Relaxed point defects in W2Se4AsGe (P-6)

Each is one defect in a periodic cell, named by the atoms that it adds and removes. Nearby atoms may have rearranged, and its site needn't be the most stable one. Unless it was free, the lattice is the bulk crystal's, which may come from another functional.

Ge in place of one As atom (As41Ge43Se168W84, charge -1), relaxed in r2SCAN+rVV10:
336
Lattice="13.1589 11.3959 0 -3.2897 17.0939 0 0 0 28.2641" pbc="T T T"
W 0 3.799 0
W 3.29 3.799 0
W 1.646 6.648 0
W 4.935 6.648 0
W 0 9.497 0
W 3.29 9.497 0
W 6.58 9.497 0
W 9.87 9.497 0
W -1.644 12.346 0
W 1.645 12.346 0
W 4.935 12.346 0
W 8.225 12.346 0
W 11.515 12.346 0
W 0.001 15.195 0
W 3.29 15.195 0
W 6.58 15.195 0
W 9.87 15.195 0
W -1.645 18.044 0
W 1.645 18.044 0
W 4.935 18.044 0
W 8.225 18.044 0
W 11.514 18.044 0
W 3.29 20.893 0
W 6.58 20.893 0
W 9.87 20.893 0
W 4.935 23.742 0
W 8.225 23.742 0
W 9.869 26.591 0
Se 0.001 1.899 1.668
Se 1.646 4.748 1.668
Se 4.935 4.748 1.668
Se 0.001 7.597 1.668
Se 3.291 7.597 1.668
Se 6.58 7.597 1.668
Se -1.644 10.446 1.668
Se 1.645 10.445 1.668
Se 4.935 10.446 1.668
Se 8.225 10.446 1.668
Se 11.515 10.446 1.668
Se 0.001 13.295 1.668
Se 3.29 13.295 1.668
Se 6.58 13.295 1.668
Se 9.87 13.295 1.668
Se -1.644 16.143 1.668
Se 1.646 16.144 1.668
Se 4.935 16.144 1.668
Se 8.225 16.143 1.668
Se 11.515 16.144 1.668
Se 0.001 18.992 1.668
Se 3.29 18.993 1.668
Se 6.58 18.993 1.668
Se 9.87 18.993 1.668
Se 4.936 21.842 1.668
Se 8.226 21.842 1.668
Se 6.58 24.69 1.668
Se 9.87 24.691 1.668
Se 0 3.797 4.923
Se 3.289 3.799 4.922
Se 1.643 6.648 4.923
Se 4.935 6.649 4.923
Se 0 9.496 4.923
Se 3.289 9.497 4.923
Se 6.58 9.496 4.923
Se 9.87 9.498 4.924
Se -1.645 12.346 4.922
Se 1.645 12.347 4.923
Se 4.933 12.346 4.923
Se 8.224 12.345 4.922
Se 11.514 12.346 4.923
Se -0.002 15.196 4.924
Se 3.289 15.194 4.924
Se 6.579 15.194 4.922
Se 9.869 15.195 4.922
Se -1.646 18.044 4.923
Se 1.644 18.044 4.922
Se 4.935 18.044 4.923
Se 8.223 18.045 4.923
Se 11.515 18.044 4.923
Se 3.289 20.893 4.922
Se 6.578 20.892 4.923
Se 9.869 20.893 4.922
Se 4.934 23.743 4.923
Se 8.224 23.742 4.922
Se 9.869 26.591 4.923
W 0 1.895 6.592
W 1.647 4.749 6.59
W 4.932 4.749 6.589
W 0 7.597 6.593
W 3.289 7.594 6.59
W 6.579 7.597 6.593
W -1.643 10.448 6.589
W 1.643 10.448 6.59
W 4.937 10.447 6.59
W 8.223 10.447 6.59
W 11.517 10.448 6.592
W -0.001 13.293 6.59
W 3.29 13.295 6.593
W 6.58 13.292 6.589
W 9.868 13.295 6.59
W -1.648 16.146 6.592
W 1.646 16.145 6.59
W 4.932 16.145 6.59
W 8.226 16.145 6.589
W 11.512 16.144 6.59
W 0 18.993 6.59
W 3.289 18.99 6.589
W 6.579 18.993 6.592
W 9.869 18.991 6.589
W 4.936 21.843 6.589
W 8.222 21.843 6.589
W 6.58 24.689 6.59
W 9.869 24.69 6.59
Se -0.001 3.798 8.248
Se 3.289 9.497 8.246
Se 9.869 9.498 8.248
Se -0.001 15.195 8.248
Se 6.579 15.194 8.246
Se 3.289 20.893 8.245
Se 9.869 20.894 8.245
Se 3.289 3.797 8.263
Se 1.643 6.648 8.263
Se 4.934 6.648 8.262
Se -0.001 9.497 8.263
Se 6.58 9.496 8.263
Se -1.647 12.347 8.263
Se 1.645 12.347 8.264
Se 4.934 12.346 8.263
Se 8.225 12.347 8.263
Se 11.51 12.348 8.264
Se 3.289 15.194 8.263
Se 9.868 15.193 8.262
Se -1.642 18.046 8.264
Se 1.643 18.045 8.262
Se 4.934 18.044 8.262
Se 8.223 18.044 8.262
Se 11.514 18.044 8.263
Se 6.579 20.892 8.262
Se 4.934 23.742 8.263
Se 8.226 23.743 8.262
Se 9.869 26.587 8.264
Ge -0.001 0.002 11.545
As -0.018 3.813 11.821
As 3.281 5.693 11.775
As -0.005 7.609 11.78
As 6.574 7.589 11.781
As 3.288 9.499 11.829
As 9.867 9.476 11.823
As -0.003 11.406 11.776
As 6.587 11.393 11.776
As 3.299 13.297 11.782
As 9.864 13.309 11.771
As 0.019 15.204 11.821
As 6.574 15.203 11.834
As 3.281 17.097 11.784
As 9.871 17.087 11.784
As 0.013 18.989 11.772
As 6.579 18.994 11.786
As 3.297 20.895 11.835
As 9.865 20.887 11.834
As 6.583 22.798 11.786
As 9.857 24.683 11.773
Ge 12.092 13.229 12.837
Ge -1.168 17.106 12.838
Ge 8.823 26.652 12.839
Ge 2.196 3.787 12.889
Ge -1.094 5.716 12.911
Ge 5.468 5.709 12.906
Ge 2.187 7.585 12.903
Ge 8.763 7.592 12.912
Ge -1.079 9.509 12.907
Ge 5.502 9.498 12.904
Ge 2.186 11.413 12.905
Ge 8.787 11.404 12.89
Ge -1.106 13.305 12.89
Ge 5.488 13.279 12.906
Ge 2.208 15.19 12.911
Ge 8.786 15.186 12.908
Ge 5.468 17.11 12.911
Ge 2.184 18.99 12.909
Ge 8.773 18.973 12.911
Ge 5.506 20.901 12.912
Ge 8.777 22.806 12.91
Ge 12.05 13.297 15.299
Ge -1.089 17.108 15.301
Ge 8.783 26.582 15.301
Ge 2.204 3.79 15.351
Ge -1.093 5.704 15.367
Ge 5.474 5.714 15.364
Ge 2.189 7.586 15.362
Ge 8.772 7.597 15.369
Ge -1.078 9.503 15.365
Ge 5.501 9.5 15.363
Ge 2.186 11.413 15.363
Ge 8.78 11.411 15.352
Ge -1.108 13.296 15.352
Ge 5.48 13.281 15.364
Ge 2.198 15.193 15.367
Ge 8.793 15.183 15.365
Ge 5.474 17.106 15.368
Ge 2.177 18.985 15.366
Ge 8.772 18.978 15.368
Ge 5.501 20.897 15.369
Ge 8.776 22.814 15.367
As -0.002 0.003 16.439
As -0.001 3.786 16.444
As 3.288 9.5 16.442
As 9.881 9.506 16.444
As -0.014 15.205 16.445
As 6.58 15.193 16.445
As 3.286 20.895 16.444
As 9.869 20.894 16.446
As 3.281 5.691 16.487
As 0 7.6 16.496
As 6.578 7.599 16.497
As -0.006 11.409 16.489
As 6.59 11.396 16.488
As 3.289 13.296 16.497
As 9.882 13.29 16.497
As 3.281 17.095 16.494
As 9.871 17.086 16.493
As -0.014 18.986 16.495
As 6.579 18.993 16.498
As 6.582 22.797 16.495
As 9.866 24.708 16.496
Se -0.001 3.799 20.018
Se 3.289 3.798 20.001
Se 1.643 6.649 20.001
Se 4.934 6.648 20.002
Se -0.001 9.497 20.002
Se 3.289 9.497 20.019
Se 6.579 9.496 20.001
Se 9.869 9.497 20.018
Se -1.646 12.347 20.001
Se 1.645 12.347 20.001
Se 4.934 12.346 20.002
Se 8.225 12.346 20.001
Se 11.513 12.346 19.999
Se 0 15.195 20.018
Se 3.29 15.194 20.002
Se 6.579 15.195 20.019
Se 9.869 15.194 20.001
Se -1.645 18.044 19.999
Se 1.643 18.044 20.001
Se 4.935 18.044 20.003
Se 8.223 18.045 20.003
Se 11.514 18.045 20.002
Se 3.289 20.893 20.02
Se 6.579 20.892 20.003
Se 9.869 20.894 20.02
Se 4.933 23.742 20.002
Se 8.224 23.743 20.002
Se 9.869 26.59 19.999
W 0 1.896 21.673
W 1.647 4.749 21.674
W 4.932 4.749 21.675
W 0 7.597 21.672
W 3.289 7.595 21.675
W 6.579 7.597 21.672
W -1.643 10.448 21.675
W 1.643 10.448 21.675
W 4.937 10.447 21.675
W 8.222 10.447 21.674
W 11.516 10.448 21.673
W 0 13.293 21.674
W 3.29 13.295 21.672
W 6.58 13.292 21.675
W 9.87 13.295 21.671
W -1.647 16.145 21.673
W 1.647 16.145 21.675
W 4.933 16.145 21.676
W 8.227 16.145 21.675
W 11.512 16.145 21.674
W -0.001 18.993 21.671
W 3.289 18.99 21.675
W 6.58 18.993 21.673
W 9.869 18.991 21.676
W 4.936 21.843 21.676
W 8.222 21.844 21.676
W 6.579 24.689 21.675
W 9.869 24.691 21.671
Se 0 3.799 23.341
Se 3.289 3.798 23.341
Se 1.643 6.648 23.341
Se 4.935 6.648 23.342
Se 0 9.496 23.342
Se 3.289 9.497 23.342
Se 6.579 9.496 23.341
Se 9.869 9.498 23.341
Se -1.646 12.347 23.341
Se 1.645 12.347 23.341
Se 4.934 12.347 23.342
Se 8.226 12.346 23.341
Se 11.513 12.346 23.34
Se -0.001 15.195 23.341
Se 3.289 15.194 23.341
Se 6.58 15.195 23.343
Se 9.869 15.193 23.341
Se -1.645 18.044 23.34
Se 1.643 18.044 23.341
Se 4.935 18.044 23.342
Se 8.223 18.044 23.342
Se 11.515 18.044 23.341
Se 3.289 20.893 23.343
Se 6.579 20.892 23.342
Se 9.869 20.894 23.343
Se 4.933 23.743 23.342
Se 8.225 23.743 23.341
Se 9.869 26.591 23.34
Se 0.001 1.899 26.596
Se 1.646 4.748 26.596
Se 4.935 4.748 26.596
Se 0.001 7.597 26.596
Se 3.291 7.597 26.596
Se 6.58 7.597 26.596
Se -1.644 10.446 26.596
Se 1.645 10.445 26.596
Se 4.935 10.446 26.596
Se 8.225 10.446 26.596
Se 11.515 10.446 26.596
Se 0.001 13.295 26.596
Se 3.29 13.295 26.596
Se 6.58 13.295 26.596
Se 9.87 13.295 26.597
Se -1.644 16.144 26.596
Se 1.646 16.144 26.596
Se 4.935 16.144 26.596
Se 8.225 16.143 26.596
Se 11.515 16.144 26.596
Se 0.001 18.992 26.596
Se 3.29 18.993 26.596
Se 6.58 18.993 26.597
Se 9.87 18.993 26.596
Se 4.936 21.842 26.596
Se 8.226 21.842 26.596
Se 6.58 24.69 26.596
Se 9.87 24.691 26.596

As in place of one Se atom (As43Ge42Se167W84, charge -1), relaxed in r2SCAN+rVV10:
336
Lattice="13.1589 11.3959 0 -3.2897 17.0939 0 0 0 28.2641" pbc="T T T"
W 0 3.8 0.002
W 3.289 3.8 0.002
W 1.645 6.649 0.002
W 4.935 6.649 0.002
W 0 9.497 0.002
W 3.289 9.498 0.002
W 6.579 9.498 0.002
W 9.869 9.498 0.001
W -1.645 12.347 0.002
W 1.645 12.347 0.001
W 4.934 12.347 0.001
W 8.224 12.347 0.001
W 11.514 12.347 0.002
W 0 15.196 0.002
W 3.289 15.196 0.002
W 6.579 15.196 0.001
W 9.869 15.196 0.001
W -1.645 18.045 0.002
W 1.645 18.045 0.002
W 4.934 18.045 0.002
W 8.224 18.045 0.001
W 11.514 18.045 0.002
W 3.289 20.894 0.002
W 6.579 20.894 0.002
W 9.869 20.894 0.002
W 4.934 23.743 0.002
W 8.224 23.743 0.002
W 9.869 26.592 0.002
Se 0.001 1.9 1.671
Se 1.645 4.749 1.671
Se 4.935 4.749 1.671
Se 0.001 7.597 1.671
Se 3.29 7.598 1.671
Se 6.58 7.598 1.671
Se -1.644 10.447 1.67
Se 1.645 10.446 1.67
Se 4.935 10.447 1.67
Se 8.225 10.447 1.67
Se 11.514 10.447 1.67
Se 0 13.296 1.67
Se 3.29 13.296 1.67
Se 6.58 13.296 1.67
Se 9.87 13.296 1.67
Se -1.644 16.145 1.671
Se 1.645 16.145 1.671
Se 4.935 16.145 1.67
Se 8.225 16.144 1.67
Se 11.514 16.145 1.671
Se 0 18.993 1.671
Se 3.289 18.994 1.671
Se 6.58 18.994 1.67
Se 9.869 18.994 1.67
Se 4.935 21.843 1.671
Se 8.225 21.843 1.67
Se 6.58 24.691 1.67
Se 9.869 24.692 1.67
Se -0.008 3.805 4.928
Se 3.283 3.81 4.918
Se 1.642 6.666 4.929
Se 4.924 6.666 4.928
Se -0.005 9.511 4.931
Se 3.282 9.513 4.929
Se 6.569 9.509 4.93
Se 9.858 9.508 4.931
Se -1.653 12.361 4.933
Se 1.639 12.363 4.932
Se 4.926 12.362 4.931
Se 8.216 12.357 4.931
Se 11.503 12.356 4.93
Se -0.007 15.211 4.93
Se 3.286 15.209 4.931
Se 6.575 15.207 4.931
Se 9.863 15.203 4.931
Se -1.658 18.058 4.929
Se 1.644 18.059 4.929
Se 4.932 18.056 4.93
Se 8.22 18.055 4.932
Se 11.511 18.056 4.93
Se 3.285 20.899 4.928
Se 6.574 20.901 4.931
Se 9.865 20.905 4.932
Se 4.924 23.753 4.93
Se 8.217 23.754 4.932
Se 9.858 26.603 4.931
W -0.012 1.905 6.595
W 1.656 4.753 6.593
W 4.912 4.754 6.593
W -0.005 7.611 6.597
W 3.283 7.613 6.595
W 6.571 7.611 6.597
W -1.647 10.461 6.598
W 1.637 10.464 6.597
W 4.928 10.463 6.597
W 8.211 10.459 6.598
W 11.505 10.459 6.598
W -0.007 13.309 6.598
W 3.284 13.311 6.602
W 6.573 13.305 6.598
W 9.861 13.304 6.601
W -1.656 16.158 6.594
W 1.643 16.159 6.594
W 4.93 16.159 6.597
W 8.223 16.155 6.598
W 11.506 16.156 6.593
W -0.006 19.022 6.596
W 3.289 19 6.595
W 6.576 19.002 6.601
W 9.866 19.001 6.597
W 4.931 21.853 6.593
W 8.216 21.854 6.598
W 6.57 24.699 6.597
W 9.861 24.704 6.602
Se 0.008 3.812 8.247
Se -0.008 15.216 8.248
Se 3.269 20.906 8.247
As 3.283 3.811 8.313
Se 1.644 6.649 8.265
Se 4.92 6.649 8.265
Se -0.004 9.507 8.269
Se 3.282 9.512 8.252
Se 6.567 9.505 8.269
Se 9.858 9.508 8.252
Se -1.652 12.361 8.27
Se 1.638 12.363 8.269
Se 4.926 12.361 8.27
Se 8.216 12.357 8.27
Se 11.505 12.358 8.27
Se 3.282 15.213 8.269
Se 6.575 15.208 8.252
Se 9.868 15.204 8.269
Se -1.644 18.07 8.265
Se 1.631 18.07 8.265
Se 4.93 18.057 8.269
Se 8.221 18.055 8.269
Se 11.514 18.054 8.266
Se 6.569 20.903 8.269
Se 9.864 20.905 8.252
Se 4.921 23.751 8.266
Se 8.216 23.754 8.269
Se 9.861 26.606 8.269
As 3.285 5.7 11.726
As -0.003 18.982 11.722
As -0.01 3.792 11.794
As -0.003 7.593 11.753
As 6.577 7.597 11.752
As 3.284 9.495 11.81
As 9.866 9.494 11.812
As -0.004 11.391 11.761
As 6.574 11.392 11.759
As 3.284 13.293 11.758
As 9.862 13.29 11.754
As -0.007 15.188 11.807
As 6.574 15.189 11.811
As 3.285 17.089 11.754
As 9.862 17.088 11.757
As 6.576 18.989 11.757
As 3.29 20.889 11.798
As 9.864 20.888 11.812
As 6.576 22.789 11.76
As 9.865 24.685 11.76
As 9.864 28.483 11.758
Ge 2.212 3.793 12.856
Ge 5.47 5.707 12.875
Ge 2.188 7.576 12.886
Ge -1.081 9.489 12.891
Ge 5.496 9.492 12.892
Ge 2.185 11.407 12.895
Ge 8.763 11.407 12.893
Ge -1.104 13.278 12.895
Ge 5.473 13.278 12.893
Ge 12.053 13.279 12.887
Ge 2.204 15.193 12.89
Ge 8.785 15.189 12.891
Ge -1.1 17.108 12.885
Ge 5.473 17.104 12.891
Ge 12.056 17.1 12.885
Ge 2.179 18.98 12.878
Ge 8.765 18.975 12.893
Ge 5.496 20.888 12.89
Ge 8.765 22.8 12.896
Ge 5.473 24.677 12.892
Ge 8.788 26.585 12.895
Ge 2.207 3.792 15.318
Ge 5.478 5.707 15.334
Ge 2.182 7.583 15.343
Ge -1.082 9.489 15.349
Ge 12.054 13.279 15.345
Ge 2.203 15.191 15.349
Ge 8.783 15.191 15.35
Ge -1.108 17.097 15.342
Ge 5.475 17.105 15.349
Ge 12.056 17.102 15.344
Ge 2.188 18.98 15.337
Ge 5.497 20.889 15.347
Ge 5.497 9.491 15.351
Ge 2.184 11.403 15.353
Ge 8.764 11.406 15.352
Ge -1.105 13.276 15.352
Ge 5.473 13.279 15.351
Ge 8.765 18.979 15.35
Ge 8.766 22.8 15.354
Ge 5.476 24.677 15.35
Ge 8.786 26.583 15.353
As 0.003 3.794 16.421
As 3.286 9.49 16.436
As 9.864 9.493 16.438
As -0.006 15.19 16.436
As 6.573 15.192 16.436
As 3.283 20.89 16.429
As 9.867 20.887 16.437
As 3.285 5.688 16.462
As -0.004 7.59 16.486
As 6.574 7.59 16.484
As -0.006 11.388 16.487
As 6.574 11.392 16.486
As 13.153 11.392 16.483
As 3.283 13.292 16.488
As 9.866 13.293 16.485
As 3.283 17.093 16.479
As 9.866 17.089 16.481
As -0.006 18.991 16.465
As 6.575 18.99 16.487
As 6.574 22.788 16.486
As 9.865 24.686 16.492
Se -0.001 3.799 20.013
Se 3.289 3.798 19.997
Se 1.644 6.648 19.997
Se 4.934 6.648 19.997
Se -0.001 9.496 19.997
Se 3.289 9.497 20.015
Se 6.579 9.496 19.998
Se 9.868 9.497 20.015
Se -1.646 12.346 19.998
Se 1.645 12.347 19.998
Se 4.933 12.346 19.998
Se 8.224 12.346 19.998
Se 11.513 12.346 19.997
Se -0.001 15.195 20.015
Se 3.289 15.194 19.998
Se 6.579 15.195 20.015
Se 9.868 15.194 19.998
Se -1.645 18.044 19.997
Se 1.644 18.044 19.997
Se 4.935 18.044 19.998
Se 8.223 18.044 19.998
Se 11.514 18.045 19.997
Se 3.289 20.893 20.014
Se 6.579 20.892 19.998
Se 9.869 20.893 20.015
Se 4.933 23.742 19.997
Se 8.224 23.742 19.998
Se 9.868 26.59 19.998
W 0 1.896 21.67
W 1.647 4.749 21.669
W 4.932 4.749 21.67
W 0 7.597 21.667
W 3.289 7.594 21.67
W 6.579 7.596 21.667
W -1.642 10.447 21.67
W 1.643 10.447 21.671
W 4.937 10.447 21.67
W 8.222 10.447 21.671
W 11.516 10.447 21.67
W 0 13.292 21.671
W 3.29 13.295 21.667
W 6.579 13.292 21.671
W 9.869 13.295 21.667
W -1.647 16.145 21.67
W 1.647 16.145 21.67
W 4.932 16.145 21.671
W 8.226 16.145 21.671
W 11.512 16.145 21.67
W 0 18.993 21.667
W 3.29 18.99 21.67
W 6.58 18.993 21.667
W 9.869 18.99 21.67
W 4.937 21.843 21.67
W 8.222 21.843 21.671
W 6.579 24.688 21.671
W 9.869 24.691 21.667
Se 0 3.799 23.338
Se 3.289 3.798 23.337
Se 1.643 6.648 23.337
Se 4.935 6.648 23.337
Se 0 9.496 23.338
Se 3.289 9.497 23.338
Se 6.579 9.495 23.338
Se 9.869 9.497 23.339
Se -1.646 12.346 23.338
Se 1.645 12.347 23.338
Se 4.933 12.346 23.338
Se 8.225 12.346 23.338
Se 11.513 12.347 23.338
Se -0.001 15.195 23.338
Se 3.289 15.194 23.338
Se 6.579 15.195 23.339
Se 9.869 15.194 23.338
Se -1.645 18.045 23.337
Se 1.643 18.045 23.337
Se 4.935 18.045 23.338
Se 8.223 18.045 23.338
Se 11.514 18.044 23.337
Se 3.289 20.893 23.338
Se 6.579 20.892 23.338
Se 9.869 20.893 23.339
Se 4.933 23.742 23.338
Se 8.225 23.742 23.338
Se 9.869 26.59 23.338
Se 0.001 1.9 26.598
Se 1.645 4.748 26.598
Se 4.935 4.749 26.598
Se 0.001 7.597 26.598
Se 3.291 7.597 26.598
Se 6.58 7.597 26.598
Se -1.644 10.447 26.598
Se 1.645 10.446 26.598
Se 4.935 10.447 26.598
Se 8.225 10.446 26.598
Se 11.515 10.447 26.598
Se 0 13.296 26.598
Se 3.29 13.296 26.598
Se 6.58 13.295 26.598
Se 9.87 13.296 26.598
Se -1.644 16.145 26.598
Se 1.646 16.145 26.598
Se 4.935 16.145 26.598
Se 8.225 16.144 26.598
Se 11.514 16.145 26.598
Se 0 18.993 26.598
Se 3.29 18.994 26.598
Se 6.58 18.994 26.598
Se 9.87 18.993 26.598
Se 4.935 21.842 26.598
Se 8.225 21.843 26.598
Se 6.58 24.691 26.598
Se 9.869 24.692 26.598
